Relaxed structures: P-3m1 La2O2S(0001) on F-43m InP(111)B

4 cells of La2O2S(0001) on 4 of InP(111)B, with [1-210] along [10-1]; the film is strained by +3.0% and +3.0% in the plane and −2.5% along its normal. The learned potential PET-MAD placed the film on the substrate, for up to three pairs of terminations. DFT then relaxed up to 6 Å on each side of the interface, with the rest of the substrate held and the rest of the film rigid, and the same atoms of each slab alone.

The interface (28 In, 24 La, 24 O, 28 P and 12 S atoms), relaxed in r2SCAN+rVV10:
116
Lattice="8.3241 0 0 -4.162 7.2089 0 0 0 56" pbc="T T F"
In 4.173 2.575 6.985
In -2.222 5.916 6.984
In 2.248 5.921 6.983
P 0.015 0.289 7.101
P -1.818 3.456 7.1
P 1.844 3.461 7.097
P 0.013 7.205 7.169
In 0.009 0.018 9.688
In -2.058 3.595 9.688
In 2.071 3.595 9.686
In 0.01 7.208 9.779
P 2.083 1.206 10.577
P 6.259 1.204 10.577
P 0.007 4.796 10.577
P 4.169 4.805 10.558
In 2.081 1.202 13.117
In 6.243 1.202 13.117
In 0 4.806 13.117
In 4.162 4.806 13.117
P 0 2.403 13.966
P 4.162 2.403 13.966
P -2.081 6.007 13.966
P 2.081 6.007 13.966
In 0 2.403 16.515
In 4.162 2.403 16.515
In -2.081 6.007 16.515
In 2.081 6.007 16.515
P 0 0 17.365
P 4.162 0 17.365
P -2.081 3.604 17.365
P 2.081 3.604 17.365
In 0 0 19.913
In 4.162 0 19.913
In -2.081 3.604 19.913
In 2.081 3.604 19.913
P 2.081 1.202 20.763
P 6.243 1.202 20.763
P 0 4.806 20.763
P 4.162 4.806 20.763
In 2.081 1.202 23.312
In 6.243 1.202 23.312
In 0 4.806 23.312
In 4.162 4.806 23.312
P 0.001 2.395 24.113
P -2.088 6.011 24.108
P 2.088 6.01 24.113
P 4.162 2.402 24.302
In -0.009 2.248 26.636
In -2.223 6.088 26.629
In 2.21 6.091 26.636
In 4.142 2.413 26.934
P -2.011 3.65 27.597
P 1.985 3.659 27.617
P -0.005 7.123 27.598
P 8.322 0 27.799
In -0.023 4.817 28.683
O 2.128 1.241 30.718
O 6.176 1.238 30.721
O 4.149 4.741 30.718
O -0.017 4.814 30.702
La 8.31 0.007 31.086
La 4.149 0.131 31.199
La 2.177 3.547 31.198
La 6.12 3.546 31.2
S -0.011 2.399 33.054
S 4.15 2.407 33.11
S -2.1 6.016 33.054
S 2.076 6.015 33.054
La -0.011 4.809 34.947
La 2.059 1.198 34.962
La 6.244 1.198 34.962
La 4.152 4.823 34.962
O 4.151 0.003 35.57
O 8.313 0.003 35.57
O 2.07 3.608 35.57
O 6.232 3.608 35.57
O 2.07 1.205 37.315
O 6.232 1.205 37.315
O -0.012 4.81 37.315
O 4.151 4.81 37.315
La 4.151 0.004 37.926
La 8.313 0.004 37.926
La 2.07 3.608 37.926
La 6.232 3.608 37.926
S -0.011 2.406 39.822
S 4.151 2.406 39.822
S -2.092 6.01 39.822
S 2.07 6.01 39.822
La 2.07 1.205 41.718
La 6.232 1.205 41.718
La -0.011 4.809 41.718
La 4.151 4.809 41.718
O 4.151 0.003 42.33
O 8.313 0.003 42.33
O 2.07 3.608 42.33
O 6.232 3.608 42.33
O 2.07 1.205 44.074
O 6.232 1.205 44.074
O -0.012 4.81 44.074
O 4.151 4.81 44.074
La 2.069 3.599 44.684
La 6.231 3.599 44.684
La -0.012 7.203 44.684
La 4.15 7.203 44.684
S -0.014 2.4 46.604
S 4.148 2.4 46.604
S -2.095 6.005 46.604
S 2.067 6.005 46.604
La 2.07 1.196 48.528
La 6.232 1.196 48.528
La -0.011 4.8 48.528
La 4.151 4.8 48.528
O 2.07 3.599 49.057
O 6.232 3.599 49.057
O -0.011 7.204 49.057
O 4.151 7.204 49.057

The strained slab of P-3m1 La2O2S(0001) alone (24 La, 24 O and 12 S atoms), relaxed in r2SCAN+rVV10:
60
Lattice="8.3241 0 0 -4.162 7.2089 0 0 0 32" pbc="T T F"
O 2.082 1.2 6.808
O 6.25 1.196 6.808
O -0.006 4.807 6.808
O 4.158 4.798 6.808
La 8.319 0.001 7.333
La 2.084 3.601 7.334
La 6.243 3.603 7.334
La -0.003 7.204 7.334
S 0.001 2.401 9.237
S 4.163 2.4 9.236
S -2.081 6.005 9.237
S 2.082 6.005 9.237
La 2.083 1.2 11.132
La 6.246 1.2 11.132
La 0.003 4.804 11.132
La 4.164 4.804 11.132
O -2.079 3.603 11.748
O 2.083 3.603 11.748
O -4.16 7.207 11.748
O 0.001 7.207 11.748
O 2.083 1.2 13.493
O 6.245 1.2 13.493
O 0.002 4.804 13.493
O 4.164 4.804 13.493
La -2.079 3.603 14.104
La 2.083 3.603 14.104
La -4.16 7.207 14.104
La 0.002 7.207 14.104
S 0.002 2.401 16
S 4.164 2.401 16
S -2.079 6.005 16
S 2.083 6.005 16
La 2.083 1.2 17.896
La 6.245 1.2 17.896
La 0.002 4.804 17.896
La 4.164 4.804 17.896
O -2.079 3.603 18.508
O 2.083 3.603 18.508
O -4.16 7.207 18.508
O 0.001 7.207 18.508
O 2.083 1.2 20.252
O 6.245 1.2 20.252
O 0.002 4.804 20.252
O 4.164 4.804 20.252
La 2.082 3.593 20.862
La 6.245 3.593 20.862
La 0.001 7.198 20.862
La 4.163 7.198 20.862
S -0.001 2.395 22.782
S 4.161 2.395 22.782
S -2.082 5.999 22.782
S 2.08 5.999 22.782
La 2.083 1.191 24.706
La 6.245 1.191 24.706
La 0.002 4.795 24.706
La 4.164 4.795 24.706
O 2.083 3.594 25.235
O 6.245 3.594 25.235
O 0.002 7.199 25.235
O 4.164 7.199 25.235

The interface (28 In, 24 La, 24 O, 28 P and 12 S atoms), relaxed in r2SCAN+rVV10:
116
Lattice="8.3241 0 0 -4.162 7.2089 0 0 0 57.6" pbc="T T F"
P -2.079 6.01 7.175
In -2.077 3.839 8.743
In -3.952 7.098 8.749
In -0.203 7.091 8.75
P 6.247 1.202 9.332
In 2.088 3.614 9.634
P 2.087 1.191 9.923
P -0.014 4.817 9.923
P 4.189 4.822 9.924
In 6.242 1.203 12.112
In 2.081 1.203 12.449
In 0.002 4.806 12.448
In 4.161 4.806 12.45
P 0 2.403 13.209
P 4.162 2.403 13.209
P -2.081 6.007 13.209
P 2.081 6.007 13.209
In 0 2.403 15.758
In 4.162 2.403 15.758
In -2.081 6.007 15.758
In 2.081 6.007 15.758
P 0 0 16.607
P 4.162 0 16.607
P -2.081 3.604 16.607
P 2.081 3.604 16.607
In 0 0 19.156
In 4.162 0 19.156
In -2.081 3.604 19.156
In 2.081 3.604 19.156
P 2.081 1.202 20.006
P 6.243 1.202 20.006
P 0 4.806 20.006
P 4.162 4.806 20.006
In 2.081 1.202 22.554
In 6.243 1.202 22.554
In 0 4.806 22.554
In 4.162 4.806 22.554
P 0 2.403 23.404
P 4.162 2.403 23.404
P -2.081 6.007 23.404
P 2.081 6.007 23.404
In -0.006 2.503 25.917
In 4.151 2.348 25.994
In -2.064 5.979 25.958
In 2.043 5.984 25.959
P -0.008 0.053 26.574
P 6.218 3.595 26.844
P 2.092 3.601 26.853
P -0.011 7.155 26.96
In -0.021 0.1 29.048
In -1.655 3.672 29.411
In 1.626 3.666 29.421
In 4.14 0.25 29.548
P 4.147 4.879 29.907
P 1.897 1.223 30.334
P 6.385 1.233 30.319
O -0.011 6.303 31.415
O 4.154 5.393 31.493
O -1.987 3.859 32.167
O 1.964 3.862 32.153
La 4.151 2.981 32.411
La -0.011 2.763 32.518
La -2.005 6.107 32.504
La 1.987 6.111 32.496
S 2.091 1.372 34.34
S 6.215 1.368 34.339
S -0.006 5.041 34.494
S 4.151 5.035 34.514
La -0.009 0.209 36.313
La 4.153 0.214 36.313
La -2.095 3.808 36.324
La 2.077 3.808 36.324
O -0.009 2.608 36.931
O 4.153 2.608 36.931
O -2.09 6.212 36.931
O 2.072 6.212 36.931
O -0.009 0.205 38.676
O 4.153 0.205 38.676
O -2.09 3.809 38.676
O 2.072 3.809 38.676
La -0.009 2.608 39.287
La 4.153 2.608 39.287
La -2.09 6.212 39.287
La 2.072 6.212 39.287
S 2.072 1.406 41.183
S 6.234 1.406 41.183
S -0.009 5.01 41.183
S 4.153 5.01 41.183
La -0.009 0.205 43.079
La 4.153 0.205 43.079
La -2.09 3.809 43.079
La 2.072 3.809 43.079
O -0.009 2.608 43.691
O 4.153 2.608 43.691
O -2.09 6.212 43.691
O 2.072 6.212 43.691
O -0.009 0.205 45.436
O 4.153 0.205 45.436
O -2.09 3.809 45.436
O 2.072 3.809 45.436
La -0.009 2.599 46.045
La 4.153 2.599 46.045
La -2.09 6.203 46.045
La 2.072 6.203 46.045
S 2.069 1.4 47.966
S 6.231 1.4 47.966
S -0.012 5.005 47.966
S 4.15 5.005 47.966
La -0.009 0.196 49.889
La 4.153 0.196 49.889
La -2.09 3.8 49.889
La 2.072 3.8 49.889
O -0.009 2.599 50.418
O 4.153 2.599 50.418
O -2.09 6.204 50.418
O 2.072 6.204 50.418
